Relaxed surfaces of GeSb8Ca23B8O24 (P3)

Miller indices refer to the conventional cell with roughly a = 10.2 Å, c = 12.9 Å. A slab's termination, or an adsorbate's site, needn't be the most stable one. Unless it was free, the lattice is the bulk crystal's, which may come from another functional.

A (01-11) slab (16 B, 46 Ca, 2 Ge, 48 O and 16 Sb atoms), relaxed in r2SCAN with the first 52 atoms held:
128
Lattice="10.2486 0 0 -5.1243 15.6881 0 0 0 29.6813" pbc="T T F"
B 5.207 6.153 12.34
B 0 5.962 12.438
Ca 2.492 8.214 12.569
Ca -2.443 8.263 12.64
O 1.35 6.124 12.677
O 6.441 6.374 12.916
Sb 0.02 10.366 12.945
Sb 2.682 2.439 12.961
Sb 7.555 2.451 12.978
O 4.055 6.455 13.032
Sb 5.124 10.334 13.027
O -3.936 14.289 13.061
O -1.189 14.287 13.065
O 1.192 14.29 13.07
O 3.936 14.293 13.068
O -0.925 6.54 13.284
Ca -2.58 12.368 13.406
Ca 2.584 12.372 13.412
B 0 14.678 13.634
B 5.127 14.693 13.621
Ca 2.584 5.434 14.535
Ca 7.718 5.486 14.611
O 5.131 15.506 14.729
Ca 5.124 7.707 14.829
Ca -2.532 15.486 14.849
O -0.003 15.455 14.768
O 2.447 7.707 14.859
Ca 2.529 15.488 14.853
O 7.556 7.789 14.977
Ca 0 2.077 15.104
Ca 5.121 2.12 15.121
Ca -0.053 7.867 15.111
B 2.544 8.6 15.906
B -2.627 8.682 16.025
Ca 0 11.007 16.153
O -1.436 9.234 16.381
O 1.423 9.222 16.364
Ca 5.074 10.841 16.399
O 3.762 8.838 16.505
O 3.749 1.114 16.725
O 6.492 1.117 16.728
O 1.371 1.168 16.697
O 8.871 1.161 16.687
Sb 5.124 5.011 16.679
O 6.485 8.998 16.74
Sb -2.614 12.908 16.651
Sb 2.594 12.928 16.679
Sb 0.012 5.079 16.808
Ca -0.004 14.901 17.097
Ca 5.124 14.928 17.05
B 2.563 1.519 17.284
B 7.683 1.517 17.281
O 7.611 2.925 7.33
O 1.64 3.483 7.301
Ca -0.322 2.513 7.473
Ca 5.303 2.785 8.057
Ca 5.124 13.008 8.083
Ca 0.007 13.184 8.164
B 7.732 3.782 8.38
B 2.29 3.953 8.387
O 3.658 4.245 8.475
Ca 5.064 6.122 8.849
O 6.604 4.393 8.902
O -1.287 3.974 9.014
Ca 0.04 5.969 9.196
O -1.343 11.97 9.307
O 1.356 11.97 9.307
Sb -0.001 0.015 9.386
Sb -2.518 8.002 9.389
Sb 2.543 8.017 9.37
O -3.779 11.881 9.35
O 3.791 11.88 9.364
O 1.533 4.189 9.565
Sb 5.115 0.121 9.664
Ca 0.003 9.939 9.705
Ca 5.143 9.882 9.806
B -2.563 12.214 9.907
B 2.573 12.214 9.913
Ca 0.037 3.039 10.813
Ca 7.448 5.142 10.944
Ca 2.889 5.157 11.082
O 5.14 5.609 11.083
O -2.567 12.893 11.112
O 2.569 12.896 11.117
Ca 0.005 13.015 11.345
Ca 5.121 12.99 11.283
Ge 5.117 2.379 11.372
O -0.436 5.218 11.363
Ca -2.613 15.261 11.378
Ca 2.611 15.269 11.383
Ca 5.071 7.961 18.266
Ca -2.263 10.132 18.323
Ca 2.298 10.076 18.268
O 2.577 2.291 18.429
O 7.692 2.285 18.42
Ca 5.137 2.296 18.514
O 0.005 10.707 18.453
Ca -0.005 2.329 18.561
Ge -0.027 7.402 18.631
Ca 2.6 4.586 18.733
Ca 7.626 4.584 18.708
O 4.739 10.258 18.699
B 0.027 11.182 19.734
B 5.044 10.976 19.836
Ca -2.605 13.281 19.836
Ca 2.648 13.277 19.927
Sb -2.403 7.415 20.238
Sb 2.325 7.409 20.248
O 6.377 11.221 20.152
O 1.26 11.37 20.339
Sb -0.005 15.3 20.319
Sb 5.137 15.342 20.309
O 6.244 3.546 20.401
O -1.181 11.368 20.391
O 1.133 3.54 20.455
O 8.981 3.538 20.537
Ca 2.578 1.571 20.594
Ca 7.652 1.552 20.574
O 3.849 3.612 20.652
O 4.022 11.394 20.668
B -0.052 3.868 21.136
B 5.12 3.916 21.167
Ca -2.566 10.169 21.515
Ca 2.525 10.16 21.578
Ca 2.333 4.832 21.992
Ca 7.607 4.814 21.976
O 0.007 4.503 22.33
O 5.306 4.547 22.346

A (10-11) slab (16 B, 46 Ca, 2 Ge, 48 O and 16 Sb atoms), relaxed in r2SCAN with the first 52 atoms held:
128
Lattice="10.2486 0 0 5.1243 15.6881 0 0 0 29.6069" pbc="T T F"
B 5.124 14.955 12.34
B 10.331 15.116 12.483
Ca 7.708 12.809 12.602
O 6.475 14.79 12.577
Ca 12.842 12.757 12.678
O 11.566 14.657 12.897
Sb 7.719 2.838 13.046
Sb 2.51 2.858 13.018
O 3.935 6.699 13.014
O 6.317 6.696 13.018
O 9.06 6.699 13.021
O 11.437 6.704 13.015
Sb 10.249 10.656 12.978
O 9.179 14.578 13.013
Sb 5.136 10.56 13.088
O 14.448 14.373 13.184
Ca 7.721 8.59 13.335
Ca 12.779 8.593 13.33
B 5.124 6.309 13.584
B 10.251 6.327 13.593
Ca 7.617 15.644 14.488
Ca 12.93 15.595 14.559
O 5.121 5.53 14.717
Ca 2.592 5.466 14.774
Ca 7.654 5.464 14.778
O 10.255 5.585 14.75
O 7.571 13.324 14.839
Ca 10.249 13.353 14.829
Ca 5.12 3.158 15.038
Ca 10.249 3.212 15.046
O 12.68 13.244 14.958
Ca 5.071 13.147 15.079
Ge 5.124 9.68 15.896
B 7.669 12.669 16.05
B 12.746 12.587 16.168
Ca 10.196 10.267 16.306
O 8.887 12.196 16.486
Sb 5.124 0.291 16.63
Sb 10.268 0.378 16.632
Sb 2.682 8.178 16.56
Sb 7.555 8.167 16.577
O 3.749 4.189 16.678
O 6.492 4.188 16.682
O 8.871 4.242 16.708
O 11.62 4.235 16.718
O 11.609 12.034 16.72
O 6.548 12.466 16.794
O 13.937 12.453 16.812
Ca 5.121 6.048 17.039
Ca 10.249 6.048 16.993
B 2.563 3.813 17.257
B 7.683 3.815 17.254
O 7.628 2.445 7.341
O 2.286 2.36 7.443
Ca 10.254 2.736 7.702
Ca 5.192 2.581 7.782
Ca 5.126 8.013 8.04
Ca 10.244 7.891 8.057
B 7.696 1.916 8.576
Ge 10.255 14.224 8.592
B 2.475 1.857 8.681
O 8.912 1.424 9.094
Ca 5.091 15.225 9.148
O 3.691 1.789 9.337
Sb 5.123 5.385 9.325
O 8.898 9.103 9.281
O 11.598 9.103 9.273
O 3.777 9.193 9.315
O 6.471 9.193 9.319
Sb 7.862 13.095 9.277
Sb 12.639 13.092 9.313
O 1.359 1.329 9.388
O 6.581 1.805 9.399
Sb 10.24 5.273 9.433
Ca 5.123 10.986 9.836
Ca 10.251 10.976 9.815
B 7.685 8.815 9.872
B 12.811 8.816 9.866
Ca 2.89 0.249 11.011
Ca 7.41 0.294 10.95
Ca 10.215 2.342 11.039
Ca 5.113 2.623 11
O 7.678 8.1 11.049
O 12.816 8.102 11.044
O 9.811 0.015 11.266
Ca 2.557 5.675 11.305
Ca 7.687 5.668 11.315
Ca 5.127 7.883 11.274
Ca 10.246 7.905 11.265
O 5.137 0.379 11.499
Ca 7.412 10.923 18.238
Ca 5.147 3.067 18.306
Ca 13.123 10.867 18.309
O 2.613 3 18.388
O 7.69 3.026 18.377
Ca 10.202 13.023 18.368
Ca 10.166 3.005 18.543
Ca 5.101 13.283 18.466
Ca 2.506 0.664 18.559
O 9.852 10.627 18.564
Ca 7.512 0.702 18.741
O 5.134 10.968 18.855
B 10.175 9.939 19.719
Ca 2.598 7.704 19.86
B 5.151 10.073 19.901
O 5.86 1.804 20.002
Ca 7.706 7.706 19.986
O 11.514 9.706 20.014
Sb 5.12 5.714 20.205
Sb 10.269 5.691 20.241
Sb 7.732 13.606 20.323
O 1.171 1.736 20.365
O 9.002 1.706 20.447
O 3.934 9.651 20.41
O 6.387 9.663 20.372
Sb 12.701 13.562 20.385
Ca 2.656 3.688 20.626
O 9.163 9.557 20.576
Ca 7.445 3.519 20.707
B 10.234 1.442 21.041
B 5.348 1.816 21.302
O 3.965 1.86 21.486
Ca 12.674 10.81 21.499
Ca 7.766 10.879 21.554
Ca 2.292 0.457 21.989
Ca 8.018 0.417 22.16
O 10.286 0.866 22.281
O 6.328 1.876 22.272

A (10-12) slab (16 B, 46 Ca, 2 Ge, 48 O and 16 Sb atoms), relaxed in r2SCAN with the first 45 atoms held:
128
Lattice="10.2486 0 0 0 21.9646 0 0 0 25.4954" pbc="T T F"
Ca 0 15.48 10.898
B 5.124 11.877 10.977
O 6.475 11.642 11.146
B 0.083 11.981 11.166
O 1.317 11.411 11.403
O 1.371 0.311 11.533
O 3.749 0.281 11.481
O 6.492 0.279 11.483
O 8.871 0.32 11.526
O 9.179 11.298 11.487
O 4.199 11.048 11.579
B 2.563 21.698 11.901
B 7.683 21.701 11.899
Ca 2.584 18.259 12.185
Ca 7.668 18.264 12.181
Ca 0 1.929 12.397
Ca 5.121 1.914 12.44
Ge 5.124 5.718 12.573
Sb 2.682 4.081 12.698
Sb 7.555 4.065 12.71
Ca 5.124 20.481 12.737
O 2.567 20.579 12.696
O 7.688 20.582 12.693
Ca 0 9.537 12.79
O 7.571 9.507 12.791
Sb 2.594 15.009 12.833
Sb 7.635 15.036 12.813
Ca 0.003 20.451 12.758
O 2.432 9.391 12.876
Ca 5.071 9.26 12.957
Ca 10.196 6.135 13.155
Ca 7.617 11.811 13.232
Ca 2.682 11.741 13.283
B 7.669 8.485 13.713
B 2.497 8.369 13.798
O 8.887 7.894 13.967
O 1.36 7.663 14.134
O 1.192 18.655 14.092
O 3.936 18.657 14.095
O 6.313 18.664 14.091
O 9.059 18.66 14.089
O 6.548 8.046 14.347
O 3.689 8.028 14.36
B 0 18.102 14.496
B 5.127 18.116 14.511
Sb 2.512 21.922 7.604
Sb 7.728 21.896 7.613
Ca 5.119 16.563 7.722
O 2.58 16.829 7.662
O 7.586 16.767 7.724
Ca 10.206 16.449 7.822
Ca 10.246 5.537 7.862
Ca 5.111 13.15 8.046
Ca 7.672 19.031 8.432
Ca 2.537 19.05 8.405
B 7.624 15.64 8.524
B 2.572 15.703 8.452
O 3.748 15 8.702
O 6.453 14.929 8.801
O 1.179 4.139 9.027
O 9.069 4.135 9.028
O 1.409 15.203 8.99
O 8.804 15.161 9.027
O 3.917 4.013 9.074
O 6.336 4.009 9.078
B 5.125 3.459 9.342
B 0.001 3.526 9.422
Ca 10.247 0.018 9.588
Ca 5.118 21.935 9.569
Ca 2.647 2.273 9.811
Ca 7.6 2.265 9.815
O 5.123 2.201 9.987
Ca 2.755 5.575 9.963
Ca 7.497 5.57 9.973
Sb 10.246 7.71 10.047
O 0.003 2.343 10.102
Ca 8.007 13.214 10.13
Ca 2.302 13.321 10.071
O 4.694 12.959 10.227
Sb 5.106 18.434 10.189
Sb 10.239 18.554 10.191
Sb 5.134 7.569 10.34
Ca 7.642 9.639 10.536
O 0.015 13.196 10.534
Ca 2.633 9.569 10.603
Ca 5.086 15.228 10.81
Ca 5.123 14.834 14.898
Ca 2.676 20.418 15.045
Ca 7.551 20.425 15.041
Ca 0 14.588 15.051
Sb 5.078 0.389 15.293
Ca 2.913 5.781 15.301
Sb 0.002 11.391 15.27
O 10.247 16.955 15.283
Ca 2.445 17.004 15.363
O 5.133 17.045 15.358
Ca 7.802 17.008 15.36
Ca 7.486 5.614 15.456
O 9.813 5.985 15.624
Sb 5.128 11.575 15.624
Sb 10.228 0.196 15.711
Ca 10.144 8.095 15.833
Ca 2.653 2.552 15.886
O 1.205 4.286 15.894
B 10.138 4.622 15.888
O 9.068 3.802 16.01
Ca 5.169 8.268 16.028
Ca 7.448 2.372 16.055
O 5.159 6.169 16.353
O 3.907 4.181 16.533
B 5.127 4.772 16.574
O 6.32 4.134 16.661
O 8.764 15.11 16.749
O 1.48 15.109 16.753
O 3.808 15.396 17.034
O 6.438 15.398 17.044
Ca 2.32 11.571 17.208
Ca 7.929 11.566 17.206
Ge 0.007 20.021 17.234
B 2.65 14.663 17.289
B 7.597 14.663 17.291
Ca 5.125 17.255 17.542
Ca 10.245 16.595 17.674
O 2.811 13.503 18.025
O 7.438 13.501 18.023
Ca 5.125 13.749 18.003
Sb 2.208 18.877 17.986
Sb 8.044 18.891 17.977
